Relaxed structures: Fm-3m Ag(110) on P21/c LaTaO4(100)

4 cells of Ag(110) on 1 of LaTaO4(100), with [1-10] along [010]; the film is strained by −3.7% and −4.5% in the plane and +5.3% along its normal. The learned potential PET-MAD placed the film on the substrate, for up to three pairs of terminations. DFT then relaxed up to 6 Å on each side of the interface, with the rest of the substrate held and the rest of the film rigid, and the same atoms of each slab alone.

The interface (32 Ag, 12 La, 48 O and 12 Ta atoms), relaxed in r2SCAN+rVV10:
104
Lattice="5.5612 0 0 0 7.7989 0 0 0 48" pbc="T T F"
O 0.044 1.826 7.339
O 2.738 5.723 7.339
O 2.841 1.549 7.655
O 5.502 5.449 7.654
La 4.105 3.585 7.951
La 4.237 7.484 7.958
Ta 1.314 1.712 8.766
Ta 1.468 5.61 8.767
O 1.811 3.674 8.86
O 0.972 7.573 8.857
O 5.115 2.254 9.787
O 3.227 6.155 9.789
O 2.341 1.475 10.498
O 0.441 5.376 10.499
O 4.637 0.027 11.389
Ta 4.073 1.917 11.408
O 3.706 3.927 11.39
Ta 4.27 5.817 11.409
La 1.271 0.104 12.718
O 5.506 2.197 12.669
La 1.509 4.004 12.718
O 2.836 6.096 12.669
O 2.873 1.884 13.011
O 5.469 5.783 13.011
O 0.092 0.253 14.762
O 2.689 4.153 14.762
La 4.052 2.033 15.055
O 0.056 3.839 15.103
La 4.29 5.932 15.055
O 2.725 7.739 15.103
Ta 1.301 0.177 16.366
O 1.86 2.111 16.372
Ta 1.479 4.077 16.366
O 0.921 6.011 16.372
O 5.09 0.714 17.216
O 3.252 4.613 17.216
O 0.471 3.814 18.023
O 2.31 7.713 18.023
Ta 4.082 0.451 18.872
O 3.702 2.416 18.867
Ta 4.26 4.35 18.872
O 4.64 6.316 18.867
O 5.506 0.688 20.135
O 2.836 4.587 20.135
La 1.509 2.494 20.184
La 1.271 6.394 20.184
O 2.873 0.375 20.477
O 5.469 4.274 20.477
O 2.689 2.643 22.228
O 0.092 6.543 22.228
La 4.052 0.524 22.521
La 4.29 4.423 22.521
O 0.056 2.33 22.57
O 2.725 6.23 22.57
O 1.864 0.601 23.847
Ta 1.482 2.592 23.83
Ta 1.298 6.494 23.827
O 0.915 4.5 23.852
O 3.258 3.098 24.691
O 5.083 7.001 24.686
O 0.473 2.276 25.478
O 2.314 6.175 25.47
O 3.7 0.913 26.348
O 4.636 4.811 26.343
Ta 4.266 2.847 26.379
Ta 4.082 6.752 26.378
La 1.532 1.008 27.539
La 1.263 4.904 27.483
O 0.025 6.986 27.538
O 2.769 3.085 27.552
O 5.503 2.78 27.898
O 2.846 6.673 27.895
Ag 2.807 2.984 30.149
Ag 0.004 2.981 30.181
Ag 0.007 6.816 30.152
Ag 2.81 6.811 30.182
Ag 1.412 0.998 31.542
Ag 4.185 0.997 31.58
Ag 1.404 4.896 31.617
Ag 4.192 4.896 31.653
Ag 2.798 6.862 33.15
Ag 0.021 2.923 33.15
Ag 2.797 2.932 33.152
Ag 0.021 6.87 33.153
Ag 1.409 4.897 34.648
Ag 1.411 0.998 34.664
Ag 4.189 0.998 34.668
Ag 4.192 4.897 34.655
Ag 0.02 2.947 36.184
Ag 2.801 2.947 36.184
Ag 0.02 6.847 36.184
Ag 2.801 6.847 36.184
Ag 1.414 0.997 37.694
Ag 4.194 0.997 37.694
Ag 1.414 4.897 37.694
Ag 4.194 4.897 37.694
Ag 0.021 2.948 39.245
Ag 2.801 2.948 39.245
Ag 0.021 6.848 39.245
Ag 2.801 6.848 39.245
Ag 1.409 0.999 40.699
Ag 4.19 0.999 40.699
Ag 1.409 4.898 40.699
Ag 4.19 4.898 40.699

The slab of P21/c LaTaO4(100) alone (12 La, 48 O and 12 Ta atoms), relaxed in r2SCAN+rVV10:
72
Lattice="5.5612 0 0 0 7.7989 0 0 0 33.6" pbc="T T F"
O 0.044 1.826 6.52
O 2.738 5.723 6.52
O 2.841 1.549 6.836
O 5.502 5.449 6.836
La 4.105 3.585 7.132
La 4.237 7.484 7.139
Ta 1.314 1.712 7.947
Ta 1.468 5.61 7.948
O 1.811 3.674 8.041
O 0.972 7.573 8.038
O 5.115 2.254 8.969
O 3.227 6.155 8.97
O 2.341 1.475 9.679
O 0.441 5.376 9.68
O 4.637 0.027 10.57
Ta 4.073 1.917 10.589
O 3.706 3.927 10.571
Ta 4.27 5.817 10.59
O 5.506 2.197 11.85
O 2.836 6.096 11.85
La 1.271 0.104 11.899
La 1.509 4.004 11.899
O 2.873 1.884 12.192
O 5.469 5.783 12.192
O 0.092 0.253 13.943
O 2.689 4.153 13.943
La 4.052 2.033 14.236
La 4.29 5.932 14.236
O 0.056 3.839 14.285
O 2.725 7.739 14.285
Ta 1.301 0.177 15.548
Ta 1.479 4.077 15.548
O 1.86 2.111 15.553
O 0.921 6.011 15.553
O 5.09 0.714 16.397
O 3.252 4.613 16.397
O 0.471 3.814 17.204
O 2.31 7.713 17.204
O 3.702 2.416 18.048
O 4.64 6.316 18.048
Ta 4.082 0.451 18.053
Ta 4.26 4.35 18.053
O 5.506 0.688 19.316
O 2.836 4.587 19.316
La 1.509 2.494 19.365
La 1.271 6.394 19.365
O 2.873 0.375 19.658
O 5.469 4.274 19.658
O 2.689 2.643 21.409
O 0.092 6.543 21.409
La 4.052 0.524 21.702
La 4.29 4.423 21.702
O 0.056 2.33 21.751
O 2.725 6.23 21.751
O 1.865 0.602 23.049
Ta 1.491 2.604 23.009
O 0.916 4.502 23.05
Ta 1.289 6.503 23.008
O 3.229 3.062 23.916
O 5.114 6.963 23.916
O 0.452 2.274 24.633
O 2.33 6.174 24.633
O 3.746 0.859 25.559
Ta 4.256 2.805 25.649
O 4.597 4.758 25.558
Ta 4.086 6.704 25.649
La 1.468 0.938 26.473
La 1.313 4.837 26.47
O 2.728 2.99 26.761
O 0.053 6.889 26.76
O 5.524 2.706 27.08
O 2.819 6.605 27.079

The strained slab of Fm-3m Ag(110) alone (32 Ag atoms), relaxed in r2SCAN+rVV10:
32
Lattice="5.5612 0 0 0 7.7989 0 0 0 24" pbc="T T F"
Ag 0.027 2.947 6.723
Ag 2.807 2.946 6.722
Ag 0.027 6.843 6.723
Ag 2.807 6.843 6.723
Ag 1.418 0.995 8.175
Ag 4.199 0.995 8.175
Ag 1.419 4.894 8.18
Ag 4.199 4.894 8.179
Ag 0.028 2.942 9.73
Ag 2.809 2.942 9.731
Ag 0.029 6.844 9.729
Ag 2.81 6.844 9.729
Ag 1.419 0.992 11.24
Ag 4.199 0.992 11.241
Ag 1.418 4.892 11.239
Ag 4.198 4.892 11.239
Ag 0.027 2.941 12.764
Ag 2.807 2.941 12.764
Ag 0.027 6.841 12.764
Ag 2.807 6.841 12.764
Ag 1.42 0.991 14.274
Ag 4.201 0.991 14.274
Ag 1.42 4.891 14.274
Ag 4.201 4.891 14.274
Ag 0.027 2.942 15.824
Ag 2.808 2.942 15.824
Ag 0.027 6.842 15.824
Ag 2.808 6.842 15.824
Ag 1.416 0.993 17.278
Ag 4.197 0.993 17.278
Ag 1.416 4.892 17.278
Ag 4.197 4.892 17.278
